Relaxed surfaces of BeZr4Ta2Br12 (P-1)

Miller indices refer to the conventional cell with roughly a = 8.4 Å, b = 8.4 Å, c = 8.4 Å, alpha = 107.4°, beta = 107.5°, gamma = 107.3°. A slab's termination, or an adsorbate's site, needn't be the most stable one. Unless it was free, the lattice is the bulk crystal's, which may come from another functional.

A (100) slab (2 Be, 24 Br, 4 Ta and 8 Zr atoms), relaxed in r2SCAN+rVV10:
38
Lattice="8.4451 0 0 2.4981 8.0201 0 0 0 28.9445" pbc="T T F"
Br 6.815 4.729 7.457
Br 3.567 3.189 8.016
Br 8.391 1.698 8.524
Ta 5.989 2.659 8.811
Br 5.146 0.125 9.077
Br 4.302 6.561 9.663
Zr 6.699 5.443 10.067
Br 9.431 4.957 10.212
Zr 3.81 4.094 10.567
Be 5.996 3.393 10.863
Zr 8.184 2.665 11.072
Br 2.561 1.809 11.418
Zr 5.287 1.317 11.585
Br 7.682 0.202 11.96
Br 6.864 6.655 12.519
Ta 6.016 4.12 12.921
Br 3.546 5.072 13.159
Br 8.465 3.537 13.604
Br 5.186 1.979 14.17
Br 1.833 0.214 14.775
Br 9.498 6.676 15.341
Br 5.971 5.14 15.786
Ta 3.501 6.093 16.023
Br 2.654 3.558 16.425
Br 7.782 1.99 16.985
Zr 1.732 0.876 17.359
Br 4.458 0.383 17.527
Zr 9.778 7.548 17.873
Be 3.521 6.82 18.081
Zr 5.707 6.118 18.377
Br 8.531 5.255 18.732
Zr 2.818 4.769 18.877
Br 5.215 3.652 19.282
Br 1.873 2.068 19.867
Ta 3.528 7.554 20.134
Br 7.073 0.495 20.42
Br 5.951 7.023 20.928
Br 2.702 5.484 21.487

A (3-10) slab (4 Be, 48 Br, 8 Ta and 16 Zr atoms), relaxed in r2SCAN+rVV10:
76
Lattice="8.4451 0 0 1.5068 21.9011 0 0 0 28.5351" pbc="T T F"
Br 8.388 0.045 7.515
Br 6.628 20.338 7.538
Br 3.568 1.672 7.561
Br 6.823 3.269 7.554
Ta 5.981 0.854 8.11
Zr 8.174 0.065 10.231
Br 0.992 2.504 10.234
Br 7.665 5.876 10.221
Br 2.465 7.543 10.228
Br 6.078 9.091 10.194
Br 0.908 10.741 10.185
Br 9.133 19.32 10.189
Zr 6.794 20.596 10.232
Be 6.007 0.87 10.289
Zr 3.813 1.601 10.26
Zr 6.712 3.048 10.252
Br 4.311 4.225 10.267
Br 4.068 21.024 10.253
Ta 8.502 8.356 10.78
Ta 6.017 0.796 12.469
Br 6.793 11.778 12.836
Br 0.017 0 12.91
Zr 2.235 7.6 12.948
Be 8.494 8.371 12.935
Zr 6.312 9.155 12.917
Br 3.476 10.055 12.887
Zr 0.733 10.577 12.886
Br 1.709 13.395 12.881
Br 4.944 15.075 12.892
Br 8.549 16.608 12.869
Br 3.373 18.264 12.853
Br 6.676 20.245 12.882
Br 3.55 1.619 13.032
Br 6.874 3.321 12.976
Br 1.751 4.983 12.999
Zr 7.808 6.168 12.983
Br 5.071 6.701 12.984
Ta 2.531 15.877 13.447
Ta 8.493 8.399 15.089
Br 5.967 0.756 15.503
Br 9.273 19.293 15.536
Br 1.056 2.375 15.626
Br 6.08 9.2 15.643
Zr 1.846 13.698 15.649
Br 7.548 14.22 15.648
Zr 4.712 15.121 15.618
Be 2.53 15.904 15.601
Zr 8.789 16.675 15.587
Br 5.952 17.575 15.551
Zr 3.216 18.108 15.552
Br 4.149 20.954 15.56
Br 4.348 4.031 15.654
Br 7.651 6.012 15.682
Br 2.475 7.668 15.666
Br 0.87 10.88 15.654
Br 4.231 12.497 15.698
Ta 3.5 1.579 16.066
Ta 2.522 15.92 17.756
Be 3.51 1.504 18.246
Zr 5.704 0.773 18.275
Zr 1.344 2.31 18.304
Br 6.955 3.252 18.283
Zr 4.231 3.679 18.304
Br 1.891 4.955 18.347
Br 1.672 13.534 18.35
Br 4.946 15.184 18.341
Br 8.559 16.733 18.308
Br 3.359 18.4 18.314
Br 6.713 20.05 18.269
Zr 4.312 21.228 18.284
Br 1.587 21.771 18.3
Ta 3.536 1.52 20.425
Br 5.949 0.702 20.974
Br 1.129 2.329 21.02
Br 4.396 3.937 20.998
Br 4.2 21.006 20.981

A (110) slab (3 Be, 36 Br, 6 Ta and 12 Zr atoms), relaxed in r2SCAN+rVV10:
57
Lattice="8.4451 0 0 0.0404 13.5461 0 0 0 30.7789" pbc="T T F"
Br 4.368 12.94 7.528
Br 1.853 2.143 8.423
Br 1.115 11.915 8.804
Zr 4.199 1.334 9.423
Br 6.932 1.05 9.728
Ta 3.533 11.885 9.775
Br 5.928 10.9 10.039
Zr 1.325 0.485 10.495
Br 4.391 3.623 10.805
Be 3.489 0.017 11.156
Br 2.681 9.88 11.347
Zr 5.723 13.072 11.693
Br 1.842 6.204 11.801
Br 1.06 2.685 12.164
Br 0.099 12.547 12.419
Ta 3.534 1.752 12.467
Br 7.793 8.871 12.721
Zr 2.82 12.209 12.855
Br 7.022 5.196 13.1
Br 5.968 1.599 13.38
Zr 1.748 8.136 13.644
Br 5.218 11.457 13.751
Ta 1.018 5.075 14.018
Br 4.47 7.801 14.033
Br 3.482 4.131 14.342
Br 2.687 0.611 14.676
Zr 7.289 7.259 14.792
Br 1.903 10.461 15.077
Be 1.032 6.801 15.39
Br 0.16 3.141 15.702
Zr 3.22 6.342 15.987
Br 7.821 12.99 16.103
Br 7.026 9.471 16.437
Br 6.039 5.801 16.746
Ta 1.045 8.527 16.761
Br 5.29 2.144 17.028
Zr 0.316 5.466 17.135
Br 4.54 12.002 17.398
Br 3.487 8.405 17.679
Zr 7.689 1.393 17.924
Br 2.716 4.731 18.058
Ta 6.974 11.85 18.311
Br 1.964 1.055 18.36
Br 1.004 10.916 18.615
Br 0.222 7.398 18.978
Zr 4.785 0.529 19.086
Br 7.828 3.722 19.431
Be 6.979 0.038 19.622
Br 6.117 9.979 19.973
Zr 0.738 13.117 20.283
Br 4.58 2.701 20.739
Ta 6.976 1.716 21.004
Br 3.576 12.551 21.051
Zr 6.309 12.267 21.356
Br 0.948 1.686 21.975
Br 0.21 11.458 22.355
Br 6.14 0.661 23.251

A (1-10) slab (2 Be, 24 Br, 4 Ta and 8 Zr atoms), relaxed in r2SCAN+rVV10:
38
Lattice="8.4451 0 0 -3.4893 8.6192 0 0 0 29.1166" pbc="T T F"
Br 1.614 4.067 7.551
Br 4.882 5.371 8.521
Br 4.133 1.659 9.011
Ta 2.47 5.625 9.487
Br 0.047 6.582 9.556
Zr 1.789 2.622 9.841
Br -0.936 2.947 10.12
Br 3.301 7.874 10.528
Zr 4.673 3.711 10.677
Be 2.507 4.307 11.224
Zr 0.31 4.895 11.65
Br 1.683 0.718 11.717
Br 5.933 5.633 12.178
Zr 3.209 6.054 12.528
Br 4.968 2.014 12.75
Ta 2.521 2.907 12.897
Br 0.806 6.945 13.278
Br 0.052 3.214 13.847
Br 4.116 8.294 14.276
Br 3.378 4.591 14.84
Br 2.486 1.053 15.269
Br -1.757 5.94 15.839
Ta 0.017 1.359 16.22
Br 6.016 2.252 16.367
Zr 4.285 6.831 16.589
Br 1.561 7.253 16.939
Br 0.856 3.548 17.399
Zr -1.261 7.991 17.467
Be -3.458 8.578 17.893
Zr 6.31 0.555 18.439
Br 4.194 5.012 18.589
Br 3.475 1.319 18.997
Zr 0.749 1.644 19.276
Br -0.998 6.303 19.561
Ta 5.024 7.26 19.629
Br 6.85 2.607 20.106
Br 2.612 7.514 20.595
Br 0.924 0.199 21.566

A (010) slab (2 Be, 24 Br, 4 Ta and 8 Zr atoms), relaxed in r2SCAN+rVV10:
38
Lattice="8.4451 0 0 -2.4577 8.0357 0 0 0 28.9593" pbc="T T F"
Br 1.853 5.033 7.455
Br 4.316 2.261 8.104
Zr 4.204 4.868 8.718
Br 4.393 7.539 8.668
Br 6.932 4.792 9.13
Br 1.04 2.077 9.738
Zr 1.317 4.725 10.087
Br 1.06 7.479 10.302
Ta 3.479 2.456 10.596
Be 3.484 4.638 10.885
Ta 3.529 6.831 11.07
Br 5.941 1.811 11.374
Zr 5.682 4.559 11.597
Br 5.963 7.197 11.935
Br 0.053 4.505 12.506
Br 2.605 1.706 13.053
Zr 2.77 4.438 13.052
Br 2.693 7.056 13.553
Br 5.175 4.275 14.199
Br 7.751 1.604 14.76
Br -0.67 6.858 15.406
Zr 1.711 1.441 15.907
Br 1.875 4.173 15.906
Br 4.428 1.373 16.453
Br 4.505 6.717 17.024
Zr 7.244 1.319 17.362
Br 6.985 4.068 17.586
Ta -1.506 7.084 17.889
Be 0.997 1.241 18.075
Ta 1.002 3.423 18.364
Br 0.963 6.435 18.657
Zr 3.164 1.154 18.873
Br 3.441 3.802 19.221
Br 5.994 1.086 19.829
Zr 0.276 1.011 20.242
Br 6.075 6.376 20.291
Br 0.165 3.618 20.855
Br 2.628 0.845 21.504

A (101) slab (3 Be, 36 Br, 6 Ta and 12 Zr atoms), relaxed in r2SCAN+rVV10:
57
Lattice="8.4001 0 0 0.0079 13.544 0 0 0 30.8385" pbc="T T F"
Br 4.284 13.145 7.522
Br 1.851 2.149 8.443
Br 0.897 11.986 8.765
Ta 4.075 1.297 9.508
Br 6.747 1.114 9.705
Zr 3.392 11.826 9.715
Br 5.867 10.91 10.121
Zr 1.211 0.499 10.493
Br 4.283 3.638 10.635
Be 3.379 0.061 11.167
Br 2.501 9.947 11.541
Zr 5.581 13.116 11.704
Br 1.746 6.405 11.823
Br 0.858 2.753 12.078
Zr 3.421 1.889 12.55
Br 0.01 12.572 12.457
Br 7.666 8.924 12.778
Ta 2.678 12.313 12.776
Br 6.737 5.299 13.078
Br 5.925 1.612 13.415
Ta 1.556 8.138 13.771
Br 4.966 11.53 13.758
Zr 0.843 5.053 13.963
Br 4.233 7.893 14.053
Br 3.396 4.178 14.416
Br 2.504 0.538 14.687
Zr 7.073 7.304 14.816
Br 1.721 10.5 14.98
Be 0.858 6.855 15.419
Br 8.395 3.209 15.858
Zr 3.044 6.406 16.022
Br 7.612 13.171 16.152
Br 6.72 9.532 16.422
Br 5.883 5.817 16.785
Zr 0.873 8.656 16.875
Br 5.15 2.179 17.08
Ta 0.16 5.572 17.067
Br 4.191 12.097 17.424
Br 3.38 8.41 17.76
Ta 7.438 1.396 18.062
Br 2.45 4.786 18.06
Zr 6.695 11.819 18.29
Br 1.705 1.137 18.381
Br 0.858 10.956 18.761
Br 8.371 7.304 19.015
Zr 4.535 0.593 19.135
Br 7.615 3.762 19.297
Be 6.729 0.104 19.672
Br 5.833 10.071 20.204
Zr 0.505 13.21 20.346
Br 4.249 2.8 20.716
Zr 6.724 1.884 21.123
Br 3.369 12.595 21.134
Ta 6.041 12.412 21.331
Br 0.819 1.725 22.073
Br 8.265 11.561 22.397
Br 5.832 0.566 23.317

A (03-1) slab (5 Be, 60 Br, 10 Ta and 20 Zr atoms), relaxed in r2SCAN+rVV10:
95
Lattice="8.4031 0 0 1.5251 22.0746 0 0 0 30.9976" pbc="T T F"
Br 6.743 3.384 7.449
Br 8.39 -0.002 7.527
Br 6.511 20.421 7.46
Br 3.362 1.745 7.552
Zr 5.878 0.873 7.883
Ta 7.96 0.143 10.13
Ta 3.795 1.572 10.139
Zr 6.609 3.071 10.128
Br 7.502 5.897 10.134
Br 9.095 19.616 10.1
Zr 6.689 20.792 10.127
Br 3.984 21.323 10.142
Be 5.89 0.894 10.181
Br 0.907 2.444 10.162
Br 4.158 4.16 10.174
Br 2.464 7.575 10.249
Br 0.808 10.958 10.164
Br 5.841 9.283 10.262
Zr 8.368 8.465 10.618
Zr 5.899 0.811 12.473
Br 3.276 18.507 12.742
Br 1.543 22.047 12.715
Br 3.336 1.709 12.808
Br 6.765 3.422 12.84
Zr 9.075 10.639 12.849
Br 1.571 13.45 12.824
Br 6.55 20.355 12.754
Br 1.676 5.155 12.852
Zr 7.639 6.247 12.885
Br 4.936 6.848 12.867
Ta 2.038 7.738 12.858
Be 8.357 8.444 12.913
Ta 6.273 9.148 12.858
Br 3.382 10.039 12.865
Br 6.624 11.736 12.866
Br 4.931 15.131 12.906
Br 8.303 16.835 12.871
Zr 2.429 16.029 13.227
Zr 8.375 8.415 15.203
Br 2.5 7.595 15.442
Zr 3.14 18.25 15.431
Br 9.1 19.347 15.423
Br 4.014 21.081 15.441
Br 5.907 0.711 15.47
Br 4.208 4.129 15.474
Br 7.514 5.908 15.525
Br 5.815 9.326 15.529
Br 7.403 14.461 15.532
Ta 4.503 15.35 15.515
Be 2.422 16.056 15.499
Ta 8.744 16.762 15.483
Br 5.844 17.651 15.467
Br 0.819 2.442 15.557
Br 0.83 11.031 15.558
Br 4.147 12.765 15.575
Zr 1.703 13.862 15.567
Zr 3.347 1.622 15.796
Zr 2.415 16.083 17.771
Br 8.34 -0.002 18.134
Ta 5.449 0.889 18.141
Be 3.365 1.594 18.087
Ta 1.28 2.299 18.141
Br 6.786 3.189 18.133
Zr 4.082 3.79 18.114
Br 1.642 4.882 18.147
Br 4.944 15.277 18.127
Br 8.316 16.98 18.092
Br 6.623 20.376 18.133
Br 4.956 6.616 18.159
Br 8.387 8.329 18.192
Br 6.697 11.757 18.245
Br 3.273 18.662 18.174
Zr 4.172 21.473 18.151
Br 3.301 10.065 18.285
Br 1.567 13.605 18.256
Zr 5.822 9.227 18.527
Zr 3.354 1.572 20.381
Br 5.881 0.754 20.738
Br 0.855 2.462 20.75
Br 7.564 5.877 20.825
Br 2.412 7.593 20.837
Be 5.831 9.143 20.819
Br 4.036 21.154 20.835
Br 4.219 4.141 20.866
Zr 5.113 6.966 20.872
Ta 7.926 8.466 20.86
Ta 3.762 9.894 20.869
Br 0.86 10.79 20.858
Zr 6.558 11.32 20.873
Br 4.152 12.496 20.9
Zr 5.844 9.164 23.116
Br 8.36 8.292 23.448
Br 3.332 10.038 23.472
Br 6.735 11.691 23.54
Br 4.979 6.653 23.55

A (011) slab (3 Be, 36 Br, 6 Ta and 12 Zr atoms), relaxed in r2SCAN+rVV10:
57
Lattice="8.4031 0 0 -0.0485 13.5673 0 0 0 30.9218" pbc="T T F"
Br 4.247 12.976 7.514
Br 1.719 1.992 8.561
Br 0.865 11.972 8.862
Zr 4.136 1.253 9.479
Zr 3.382 11.739 9.748
Br 6.849 0.904 9.879
Br 5.876 10.884 10.211
Ta 1.341 0.353 10.587
Br 4.332 3.58 10.775
Be 3.362 13.507 11.214
Br 2.504 9.773 11.475
Ta 5.457 13.034 11.705
Br 1.745 6.16 11.808
Br 0.875 2.548 12.103
Br 8.351 12.492 12.388
Zr 3.453 1.76 12.605
Br 7.565 8.719 12.883
Zr 2.644 12.141 12.909
Br 6.764 5.18 13.191
Br 5.967 1.399 13.421
Zr 1.611 8.02 13.721
Br 5.085 11.432 13.731
Zr 0.889 4.879 14.001
Br 4.319 7.663 14.206
Br 3.45 4.055 14.505
Br 2.574 0.457 14.786
Ta 7.213 7.104 14.904
Br 1.769 10.374 15.104
Be 0.896 6.673 15.461
Br 0.023 2.973 15.817
Ta 2.983 6.242 16.017
Br 7.622 12.89 16.135
Br 6.745 9.291 16.416
Br 5.876 5.683 16.716
Zr 0.903 8.468 16.921
Br 5.111 1.914 17.191
Zr 0.182 5.326 17.2
Br 4.228 11.948 17.501
Br 3.431 8.167 17.731
Zr 7.552 1.206 18.013
Br 2.631 4.628 18.039
Zr 6.742 11.587 18.317
Br 1.845 0.854 18.534
Br 0.918 10.798 18.819
Br 0.047 7.186 19.114
Ta 4.739 0.312 19.217
Br 7.692 3.574 19.447
Be 6.785 13.407 19.707
Br 5.864 9.766 20.146
Ta 0.452 12.993 20.334
Br 4.319 2.463 20.71
Br 3.347 12.443 21.043
Zr 6.813 1.607 21.174
Zr 6.061 12.093 21.442
Br 0.928 1.375 22.06
Br 0.074 11.355 22.36
Br 5.948 0.371 23.408

A (10-1) slab (2 Be, 24 Br, 4 Ta and 8 Zr atoms), relaxed in r2SCAN+rVV10:
38
Lattice="8.4001 0 0 3.3694 8.6668 0 0 0 29.0775" pbc="T T F"
Br 6.794 3.836 7.561
Br 3.407 5.265 8.471
Br 4.356 1.638 9.039
Zr 5.898 5.672 9.369
Br 8.399 6.593 9.545
Ta 6.578 2.685 9.903
Br 9.243 2.88 10.086
Zr 3.699 3.691 10.674
Br 5.031 7.869 10.652
Be 5.869 4.291 11.205
Br 6.759 0.703 11.58
Zr 8.068 4.887 11.603
Br 2.503 5.646 12.177
Ta 5.179 5.955 12.443
Br 3.339 1.965 12.703
Zr 5.846 2.827 12.973
Br 7.482 6.919 13.228
Br 8.407 3.276 13.842
Br 4.232 8.14 14.268
Br 5.01 4.731 14.81
Br 5.866 0.928 15.235
Br 10.161 5.952 15.849
Zr 8.427 1.377 16.105
Br 2.534 2.239 16.375
Ta 4.063 6.916 16.635
Br 6.74 7.225 16.901
Br 7.513 3.501 17.498
Zr 9.574 7.984 17.475
Be 3.373 8.58 17.873
Zr 2.174 0.513 18.403
Br 4.211 5.002 18.425
Br 5.03 1.324 18.991
Ta 7.695 1.52 19.174
Br 9.244 6.278 19.532
Zr 3.344 7.199 19.709
Br 1.517 2.566 20.038
Br 5.835 7.606 20.606
Br 7.479 0.368 21.516

A (001) slab (2 Be, 24 Br, 4 Ta and 8 Zr atoms), relaxed in r2SCAN+rVV10:
38
Lattice="8.4001 0 0 2.5193 8.0165 0 0 0 28.862" pbc="T T F"
Br 6.761 4.887 7.471
Br 3.396 3.25 7.937
Br 8.373 1.638 8.493
Zr 5.898 2.626 8.636
Br 5.013 0.058 9.162
Br 4.292 6.526 9.633
Ta 6.588 5.339 10.056
Br 9.268 4.981 10.157
Zr 3.708 4.068 10.498
Be 5.898 3.383 10.806
Zr 8.087 2.656 11.007
Br 2.519 1.761 11.366
Ta 5.193 1.402 11.474
Br 7.48 0.211 11.891
Br 6.758 6.693 12.344
Zr 5.921 4.127 12.977
Br 3.364 5.1 13.056
Br 8.432 3.457 13.551
Br 5.029 1.842 14.043
Br 1.717 0.276 14.819
Br 9.234 6.678 15.311
Br 5.902 5.035 15.806
Zr 3.345 6.008 15.885
Br 2.508 3.441 16.518
Br 7.666 1.907 16.971
Ta 1.553 0.716 17.388
Br 4.227 0.357 17.496
Zr 9.579 7.479 17.855
Be 3.368 6.752 18.056
Zr 5.558 6.067 18.364
Br 8.398 5.154 18.705
Ta 2.678 4.796 18.806
Br 4.974 3.609 19.229
Br 1.734 2.061 19.7
Zr 3.368 7.509 20.226
Br 6.774 0.48 20.369
Br 5.87 6.885 20.925
Br 2.505 5.247 21.391

A (-111) slab (3 Be, 36 Br, 6 Ta and 12 Zr atoms), relaxed in r2SCAN+rVV10:
57
Lattice="9.9423 0 0 0.7642 9.9918 0 0 0 31.7774" pbc="T T F"
Br 1.477 0.604 7.501
Br 8.633 9.323 7.923
Br 1.448 7.075 8.712
Zr 9.372 1.244 9.15
Br 0.754 3.486 9.837
Zr 2.586 9.274 9.818
Br 7.111 2.341 10.08
Ta 9.598 8.344 10.158
Br 3.522 1.194 10.6
Be 0.004 0.026 11.007
Br 7.229 8.734 11.183
Ta 1.198 1.707 11.719
Br 3.655 7.602 11.732
Br 9.958 6.511 11.972
Zr 8.053 0.745 12.076
Br 6.382 5.202 12.436
Zr 1.346 8.706 12.794
Br 2.809 3.961 12.854
Br 9.243 2.942 13.205
Br 5.657 1.658 13.614
Br 2.161 0.663 13.976
Zr 4.385 5.9 14.059
Br 9.246 9.383 14.362
Zr 6.828 3.873 14.714
Br 5.715 8.09 14.825
Ta 3.787 2.921 15.107
Br 2.089 6.985 15.075
Br 8.471 5.802 15.55
Be 4.974 4.609 15.889
Br 1.477 3.416 16.227
Br 7.858 2.233 16.702
Ta 6.16 6.298 16.671
Br 4.233 1.128 16.952
Zr 3.119 5.346 17.063
Br 1.466 9.828 17.415
Zr 5.562 3.319 17.718
Br 7.787 8.555 17.801
Br 4.29 7.56 18.163
Br 0.705 6.277 18.573
Br 7.138 5.258 18.923
Zr 8.602 0.513 18.984
Br 3.566 4.017 19.341
Zr 1.895 8.473 19.702
Br 9.932 2.708 19.806
Br 6.293 1.617 20.045
Ta 8.75 7.512 20.058
Br 2.719 0.485 20.594
Be 9.944 9.193 20.771
Br 6.426 8.025 21.177
Ta 0.35 0.875 21.619
Br 2.836 6.878 21.697
Br 9.194 5.732 21.94
Zr 8.126 9.936 21.959
Zr 10.517 7.975 22.627
Br 8.499 2.143 23.066
Br 2.079 9.887 23.854
Br 8.471 8.615 24.276

A (10-3) slab (5 Be, 60 Br, 10 Ta and 20 Zr atoms), relaxed in r2SCAN+rVV10:
95
Lattice="8.4001 0 0 -1.6691 21.9295 0 0 0 31.1967" pbc="T T F"
Br 3.39 6.771 7.481
Br -0.032 8.526 7.51
Br 6.78 5.106 7.609
Br 4.984 10.189 7.635
Zr 5.874 7.659 7.943
Br 4.355 4.23 10.136
Ta 6.57 5.596 10.172
Br 0.834 5.862 10.196
Zr 3.689 6.855 10.183
Be 5.855 7.658 10.24
Zr -0.349 8.38 10.188
Br 2.488 9.319 10.201
Ta 5.163 9.729 10.217
Br 7.461 10.983 10.241
Br 0.867 14.283 10.227
Br 4.22 12.569 10.315
Br 5.847 15.981 10.253
Br 2.483 17.681 10.369
Zr 3.343 15.162 10.696
Zr 5.842 7.561 12.532
Br 6.761 5.026 12.706
Br 3.338 6.703 12.845
Br 5.001 10.185 12.837
Br 5.025 1.503 12.885
Br 1.666 3.22 12.944
Br 0.003 8.441 12.946
Br 1.762 11.78 12.935
Ta 4.049 13.042 12.948
Zr 1.155 14.379 12.936
Zr 5.535 15.878 12.94
Br -0.028 16.849 12.933
Br -1.636 21.76 12.897
Br 6.723 13.415 12.975
Be 3.344 15.131 12.993
Ta 2.655 17.225 12.958
Br 4.954 18.481 12.961
Br 1.712 20.045 13.03
Zr 2.516 0.715 13.32
Zr 3.323 15.089 15.288
Br 7.539 2.462 15.52
Ta 1.816 2.836 15.543
Br 4.11 4.09 15.519
Br 5.877 7.424 15.497
Br 4.217 12.578 15.512
Be 2.511 0.74 15.598
Zr 4.705 1.49 15.591
Br 0.866 5.692 15.62
Br 2.542 9.146 15.595
Br 0.812 14.264 15.601
Br 2.487 17.718 15.577
Zr -1.351 21.92 15.606
Br 7.537 10.832 15.685
Br 5.877 15.986 15.699
Br -0.756 19.32 15.678
Ta 1.538 20.574 15.654
Br 4.215 20.948 15.676
Zr 0.031 8.321 15.908
Zr 2.507 0.766 17.876
Br 1.642 3.365 18.167
Br 6.8 4.929 18.236
Ta 0.699 6.185 18.239
Be 0.01 8.279 18.204
Br 5.031 9.995 18.222
Ta -0.695 10.368 18.249
Br 4.99 1.65 18.3
Br 3.382 6.561 18.264
Zr 6.219 7.532 18.257
Zr 2.198 9.032 18.261
Br 1.592 11.63 18.261
Br 3.351 14.969 18.251
Br 1.688 20.19 18.253
Br 6.729 21.907 18.312
Br 6.753 13.225 18.36
Br 0.016 16.707 18.352
Br 4.993 18.384 18.49
Zr 5.911 15.849 18.664
Zr 0.011 8.248 20.501
Br 0.871 5.729 20.827
Br 5.906 7.429 20.943
Br 7.534 10.841 20.882
Br 2.486 9.127 20.97
Br 4.293 12.427 20.955
Ta 6.591 13.681 20.98
Br 0.866 14.091 20.996
Zr 3.703 15.03 21.009
Be 5.898 15.752 20.957
Zr -0.336 16.555 21.013
Br 2.52 17.548 21.001
Ta 5.183 17.814 21.025
Br -1.001 19.18 21.061
Zr 5.88 15.751 23.254
Br 6.77 13.221 23.562
Br 4.974 18.304 23.588
Br 3.386 14.883 23.687
Br -0.036 16.639 23.716

A (1-11) slab (3 Be, 36 Br, 6 Ta and 12 Zr atoms), relaxed in r2SCAN+rVV10:
57
Lattice="9.9844 0 0 -0.756 9.9135 0 0 0 31.7471" pbc="T T F"
Br 3.645 5.278 7.51
Br 7.054 4.124 7.815
Br 4.22 1.702 8.621
Ta 5.579 5.794 9.206
Br 4.405 8.081 9.68
Zr 3.193 3.904 9.793
Br 7.791 6.935 9.999
Zr 6.195 2.87 10.069
Br 1.449 5.793 10.511
Be 5.029 4.632 10.965
Br 8.582 3.37 11.178
Zr 3.786 6.403 11.717
Br 2.205 2.25 11.78
Zr 6.933 5.329 12.029
Br 5.703 1.151 12.059
Br 8.709 9.826 12.459
Ta 4.465 3.382 12.658
Br 2.177 8.682 12.762
Br 5.823 7.545 13.211
Br 9.298 6.247 13.566
Br 2.939 5.162 14.009
Ta 1.394 0.524 14.129
Br 6.412 3.966 14.293
Br 0.142 2.748 14.699
Zr 8.193 8.473 14.717
Br 3.629 1.681 14.995
Zr 1.324 7.443 15.056
Br 7.253 0.455 15.512
Be 0.076 9.21 15.874
Br 3.64 8.053 16.235
Zr 9.568 1.064 16.691
Br 7.264 6.827 16.752
Zr 2.699 0.034 17.03
Br 0.766 5.76 17.049
Br 4.48 4.541 17.454
Ta -0.486 7.983 17.618
Br 7.954 3.345 17.738
Br 1.594 2.26 18.181
Br 5.069 0.962 18.536
Br 7.96 9.739 18.985
Ta 6.427 5.125 19.089
Br 1.427 8.595 19.288
Zr 3.959 3.179 19.718
Br 5.189 7.356 19.688
Zr 7.106 2.104 20.03
Br 8.687 6.257 19.967
Br 2.31 5.138 20.569
Be 5.863 3.876 20.782
Br 9.443 2.715 21.236
Br 3.101 1.572 21.748
Zr 4.697 5.637 21.678
Zr 7.699 4.604 21.954
Br 6.487 0.426 22.068
Ta 5.313 2.713 22.541
Br 6.672 6.806 23.127
Br 3.838 4.383 23.932
Br 7.247 3.23 24.237

A (11-1) slab (3 Be, 36 Br, 6 Ta and 12 Zr atoms), relaxed in r2SCAN+rVV10:
57
Lattice="9.9844 0 0 0.8318 9.9864 0 0 0 31.6202" pbc="T T F"
Br 0.96 9.221 7.515
Br 1.549 2.738 7.797
Br 4.371 9.586 8.641
Zr 9.57 1.386 9.087
Br 7.181 0.295 9.646
Ta 2.14 8.899 9.823
Zr 2.601 1.724 10.075
Br 8.71 3.715 10.114
Br 10.22 7.238 10.45
Be 0.743 0.694 10.941
Br 2.185 4.102 11.252
Br 3.665 7.592 11.601
Zr 9.676 9.597 11.668
Br 4.333 1.129 12.013
Ta 10.187 2.539 11.961
Br 5.875 4.637 12.429
Zr 1.997 0.004 12.725
Br 7.316 8.129 12.686
Br 7.945 1.757 13.175
Br 9.356 5.001 13.506
Zr 5.303 6.73 13.984
Br 0.788 8.585 13.971
Br 1.432 2.121 14.247
Ta 7.111 4.217 14.701
Br 2.983 5.606 14.669
Zr 8.413 7.137 14.998
Br 4.451 9.099 15.054
Br 5.177 2.611 15.41
Be 6.542 6.04 15.81
Br 7.908 9.469 16.21
Br 8.634 2.981 16.567
Zr 4.671 4.943 16.622
Ta 5.974 7.864 16.919
Br 10.102 6.474 16.951
Br 1.668 9.96 17.373
Br 2.312 3.495 17.649
Zr 7.782 5.351 17.636
Br 3.728 7.079 18.113
Br 4.307 0.337 18.445
Zr 0.271 2.09 18.895
Br 5.768 3.951 18.934
Br 7.21 7.443 19.192
Br 7.919 0.965 19.607
Ta 2.897 9.541 19.659
Zr 3.408 2.483 19.952
Br 9.419 4.488 20.019
Br 0.915 7.978 20.368
Be 1.525 1.4 20.679
Br 2.864 4.842 21.171
Zr 9.651 0.37 21.545
Br 4.374 8.364 21.506
Ta 0.96 3.181 21.798
Br 5.071 1.797 21.974
Zr 2.682 0.708 22.533
Br 8.713 2.494 22.979
Br 1.551 9.342 23.823
Br 2.14 2.859 24.105
